Relaxed crystal structures

TaRhGa (P-62m), relaxed in r2SCAN:
{"group": "P-62m", "cell": {"a": 7.398, "c": 2.886}, "sites": [["Ta", "3f", 0.3659, 0, 0], ["Rh", "1a", 0, 0, 0], ["Rh", "2d", "1/3", "2/3", 0.5], ["Ga", "3g", 0.7042, 0, 0.5]]}

TaRhGa (P63/mmc), relaxed in r2SCAN:
{"group": "P6_3/mmc", "cell": {"a": 4.426, "c": 5.328}, "sites": [["Ta", "2a", 0, 0, 0], ["Rh", "2c", "1/3", "2/3", 0.25], ["Ga", "2d", "1/3", "2/3", 0.75]]}

TaPdGa (P63/mmc), no spin, relaxed in r2SCAN:
{"group": "P6_3/mmc", "cell": {"a": 4.41, "c": 5.56}, "sites": [["Ta", "2a", 0, 0, 0], ["Pd", "2c", "1/3", "2/3", 0.25], ["Ga", "2d", "1/3", "2/3", 0.75]]}

TaRhGa (Pnma), relaxed in r2SCAN:
{"group": "Pnma", "cell": {"a": 6.259, "b": 3.958, "c": 7.482}, "sites": [["Ta", "4c", 0.0246, 0.25, 0.2118], ["Rh", "4c", 0.1415, 0.25, 0.5723], ["Ga", "4c", 0.2441, 0.25, 0.8953]]}

Ta3Si2 (P4/mbm), relaxed in r2SCAN:
{"group": "P4/mbm", "cell": {"a": 6.68, "c": 3.5}, "sites": [["Ta", "2a", 0, 0, 0], ["Ta", "4h", 0.1707, 0.6707, 0.5], ["Si", "4g", 0.372, 0.872, 0]]}

Ta8Rh (I4/mmm), relaxed in r2SCAN:
{"group": "I4/mmm", "cell": {"a": 9.713, "c": 3.33}, "sites": [["Ta", "8h", 0.335, 0.335, 0], ["Ta", "8i", 0.3322, 0, 0], ["Rh", "2a", 0, 0, 0]]}

Ta8Rh (R-3), relaxed in r2SCAN:
{"group": "R-3", "cell": {"a": 8.023, "c": 8.458}, "sites": [["Rh", "3a", 0, 0, 0], ["Ta", "6c", 0, 0, 0.3315], ["Ta", "18f", 0.3298, -0.0029, 0.1095]]}
